Relaxed structures: P63mc InN(10-10) on Pn-3m Cu2O(111)

3 cells of InN(10-10) on 2 of Cu2O(111), with [0001] along [10-1]; the film is strained by +4.8% and −2.2% in the plane and −0.6% along its normal. The learned potential PET-MAD placed the film on the substrate, for up to three pairs of terminations. DFT then relaxed up to 6 Å on each side of the interface, with the rest of the substrate held and the rest of the film rigid, and the same atoms of each slab alone.

The interface (72 Cu, 48 In, 48 N and 36 O atoms), relaxed in r2SCAN+rVV10:
204
Lattice="5.996 0 0 0 10.3853 0 0 0 57.6" pbc="T T F"
O 2.999 1.243 6.613
O 0.001 6.436 6.613
Cu 1.519 0.443 7.267
Cu 4.487 0.474 7.283
Cu 2.973 2.923 7.279
Cu 4.517 5.636 7.267
Cu 1.489 5.667 7.283
Cu 5.971 8.116 7.279
Cu 0.066 2.376 7.496
Cu 3.064 7.569 7.496
O 2.997 4.707 7.769
O 5.995 9.9 7.769
O 5.98 3.453 9.058
O 2.982 8.646 9.058
Cu 3.002 4.97 9.608
Cu 5.988 5.177 9.636
Cu 0.004 10.162 9.608
Cu 2.99 10.37 9.636
Cu 1.473 2.617 9.73
Cu 4.5 2.603 9.723
Cu 1.502 7.796 9.723
Cu 4.471 7.809 9.73
O 2.985 1.713 10.244
O 5.983 6.906 10.244
O 0 0 11.442
O 2.998 5.193 11.442
Cu 0 1.731 12.054
Cu 2.998 1.731 12.054
Cu 1.499 4.327 12.054
Cu 4.497 4.327 12.054
Cu 0 6.923 12.054
Cu 2.998 6.923 12.054
Cu 1.499 9.52 12.054
Cu 4.497 9.52 12.054
O 0 3.462 12.666
O 2.998 8.654 12.666
O 2.998 1.731 13.89
O 0 6.923 13.89
Cu 1.499 0.865 14.502
Cu 4.497 0.865 14.502
Cu 0 3.462 14.502
Cu 2.998 3.462 14.502
Cu 1.499 6.058 14.502
Cu 4.497 6.058 14.502
Cu 0 8.654 14.502
Cu 2.998 8.654 14.502
O 0 0 15.114
O 2.998 5.193 15.114
O 0 3.462 16.338
O 2.998 8.654 16.338
Cu 0 0 16.95
Cu 2.998 0 16.95
Cu 1.499 2.596 16.95
Cu 4.497 2.596 16.95
Cu 0 5.193 16.95
Cu 2.998 5.193 16.95
Cu 1.499 7.789 16.95
Cu 4.497 7.789 16.95
O 2.998 1.731 17.562
O 0 6.923 17.562
O 0 0 18.786
O 2.998 5.193 18.786
Cu 0 1.731 19.398
Cu 2.998 1.731 19.398
Cu 1.499 4.327 19.398
Cu 4.497 4.327 19.398
Cu 0 6.923 19.398
Cu 2.998 6.923 19.398
Cu 1.499 9.52 19.398
Cu 4.497 9.52 19.398
O 0 3.462 20.01
O 2.998 8.654 20.01
O 2.998 1.731 21.234
O 0 6.923 21.234
Cu 1.499 0.865 21.846
Cu 4.497 0.865 21.846
Cu 0 3.462 21.846
Cu 2.998 3.462 21.846
Cu 1.499 6.058 21.846
Cu 4.497 6.058 21.846
Cu 0 8.654 21.846
Cu 2.998 8.654 21.846
O 0.005 0.002 22.359
O 2.993 5.192 22.403
O 0.124 3.446 23.681
O 2.876 8.658 23.679
Cu 5.798 10.293 24.148
Cu 3.191 5.154 24.211
Cu 1.687 2.58 24.273
Cu 4.39 7.736 24.299
Cu 1.351 7.752 24.291
Cu 2.929 0.027 24.355
Cu 4.605 2.582 24.364
Cu 0.026 5.177 24.38
O 3.128 1.726 25.128
O 5.881 6.895 25.076
O 5.535 10.274 25.931
O 3.446 5.136 26.012
Cu 0.24 1.603 26.229
Cu 1.119 9.461 26.349
Cu 1.967 4.17 26.389
Cu 2.884 6.833 26.421
Cu 3.966 9.376 26.553
Cu 4.888 4.165 26.79
Cu 5.368 7.352 26.874
Cu 3.787 1.511 26.961
O 0.577 3.225 27.014
O 2.417 8.457 27.138
N 4.71 1.173 28.615
N 4.998 7.995 28.638
In 0.932 1.173 28.743
N 4.868 4.578 28.79
In 0.983 4.556 28.918
In 1.132 8.073 28.905
In 4.059 9.765 29.596
In 4.015 2.873 29.741
In 4.107 6.317 29.688
N 1.835 2.812 29.804
N 1.92 6.297 29.769
N 1.859 9.874 29.765
N 4.861 6.327 31.747
N 4.834 9.776 31.66
In 1.032 2.843 31.813
N 4.839 2.841 31.764
In 1.056 6.319 31.794
In 1.039 9.801 31.776
N 1.853 1.119 32.799
In 4.05 1.103 32.761
N 1.857 4.585 32.783
In 4.061 4.592 32.768
N 1.856 8.065 32.77
In 4.064 8.061 32.756
In 1.051 1.124 34.792
N 4.84 1.126 34.788
In 1.051 4.586 34.792
N 4.84 4.588 34.788
In 1.051 8.047 34.792
N 4.84 8.05 34.788
N 1.843 2.857 35.82
In 4.05 2.856 35.818
N 1.843 6.318 35.82
In 4.05 6.317 35.818
N 1.843 9.78 35.82
In 4.05 9.779 35.818
In 1.051 2.855 37.839
N 4.84 2.857 37.835
In 1.051 6.316 37.839
N 4.84 6.319 37.835
In 1.051 9.778 37.839
N 4.84 9.78 37.835
N 1.843 1.126 38.867
In 4.05 1.125 38.865
N 1.843 4.587 38.867
In 4.05 4.587 38.865
N 1.843 8.049 38.867
In 4.05 8.048 38.865
In 1.051 1.124 40.886
N 4.84 1.126 40.882
In 1.051 4.586 40.886
N 4.84 4.588 40.882
In 1.051 8.047 40.886
N 4.84 8.05 40.882
N 1.843 2.857 41.914
In 4.05 2.856 41.912
N 1.843 6.318 41.914
In 4.05 6.317 41.912
N 1.843 9.78 41.914
In 4.05 9.779 41.912
In 1.051 2.855 43.933
N 4.84 2.857 43.929
In 1.051 6.316 43.933
N 4.84 6.319 43.929
In 1.051 9.778 43.933
N 4.84 9.78 43.929
N 1.843 1.126 44.962
In 4.05 1.125 44.959
N 1.843 4.587 44.962
In 4.05 4.587 44.959
N 1.843 8.049 44.962
In 4.05 8.048 44.959
In 1.071 1.122 46.992
N 4.853 1.124 46.978
In 1.071 4.584 46.992
N 4.853 4.586 46.978
In 1.071 8.046 46.992
N 4.853 8.047 46.978
In 4.029 2.854 47.939
In 4.029 6.316 47.939
In 4.029 9.778 47.939
N 1.841 2.853 48.015
N 1.841 6.315 48.015
N 1.841 9.777 48.015
N 4.86 2.854 50.034
N 4.86 6.316 50.034
N 4.86 9.778 50.034
In 1.062 2.852 50.112
In 1.062 6.314 50.112
In 1.062 9.775 50.112
In 3.848 1.124 50.728
In 3.848 4.586 50.728
In 3.848 8.047 50.728
N 1.836 1.121 51.018
N 1.836 4.583 51.018
N 1.836 8.045 51.018

The strained slab of P63mc InN(10-10) alone (48 In and 48 N atoms), relaxed in r2SCAN+rVV10:
96
Lattice="5.996 0 0 0 10.3853 0 0 0 35.84" pbc="T T F"
N 4.844 1.128 6.773
N 4.844 4.59 6.773
N 4.844 8.052 6.773
In 0.866 1.129 7.057
In 0.866 4.591 7.057
In 0.866 8.052 7.057
In 4.069 2.859 7.681
In 4.069 6.321 7.681
In 4.069 9.783 7.681
N 1.877 2.86 7.769
N 1.877 6.322 7.769
N 1.877 9.783 7.769
In 1.045 2.86 9.848
N 4.854 2.86 9.783
In 1.046 6.322 9.848
N 4.854 6.322 9.783
In 1.046 9.784 9.848
N 4.854 9.784 9.783
N 1.872 1.129 10.82
In 4.082 1.129 10.8
N 1.872 4.591 10.82
In 4.082 4.591 10.8
N 1.872 8.053 10.82
In 4.082 8.053 10.8
In 1.068 1.129 12.837
N 4.858 1.131 12.834
In 1.068 4.591 12.837
N 4.858 4.593 12.834
In 1.068 8.053 12.837
N 4.858 8.055 12.834
N 1.86 2.862 13.866
In 4.067 2.861 13.863
N 1.86 6.324 13.866
In 4.067 6.323 13.863
N 1.86 9.785 13.866
In 4.067 9.785 13.863
In 1.068 2.86 15.884
N 4.858 2.862 15.881
In 1.068 6.322 15.884
N 4.858 6.324 15.881
In 1.068 9.784 15.884
N 4.858 9.786 15.881
N 1.86 1.131 16.913
In 4.067 1.13 16.91
N 1.86 4.593 16.913
In 4.067 4.592 16.91
N 1.86 8.055 16.913
In 4.067 8.054 16.91
In 1.068 1.129 18.931
N 4.858 1.131 18.928
In 1.068 4.591 18.931
N 4.858 4.593 18.928
In 1.068 8.053 18.931
N 4.858 8.055 18.928
N 1.86 2.862 19.96
In 4.067 2.861 19.957
N 1.86 6.324 19.96
In 4.067 6.323 19.957
N 1.86 9.785 19.96
In 4.067 9.785 19.957
In 1.068 2.86 21.979
N 4.858 2.862 21.975
In 1.068 6.322 21.979
N 4.858 6.324 21.975
In 1.068 9.784 21.979
N 4.858 9.786 21.975
N 1.86 1.131 23.007
In 4.067 1.13 23.005
N 1.86 4.593 23.007
In 4.067 4.592 23.005
N 1.86 8.055 23.007
In 4.067 8.054 23.005
In 1.088 1.128 25.038
N 4.87 1.129 25.024
In 1.088 4.589 25.038
N 4.87 4.591 25.024
In 1.088 8.051 25.038
N 4.87 8.053 25.024
In 4.046 2.86 25.985
In 4.046 6.322 25.985
In 4.046 9.783 25.985
N 1.859 2.858 26.061
N 1.859 6.32 26.061
N 1.859 9.782 26.061
N 4.877 2.859 28.08
N 4.877 6.321 28.08
N 4.877 9.783 28.08
In 1.079 2.857 28.157
In 1.079 6.319 28.157
In 1.079 9.781 28.157
In 3.865 1.129 28.773
In 3.865 4.591 28.773
In 3.865 8.053 28.773
N 1.853 1.127 29.063
N 1.853 4.588 29.063
N 1.853 8.05 29.063
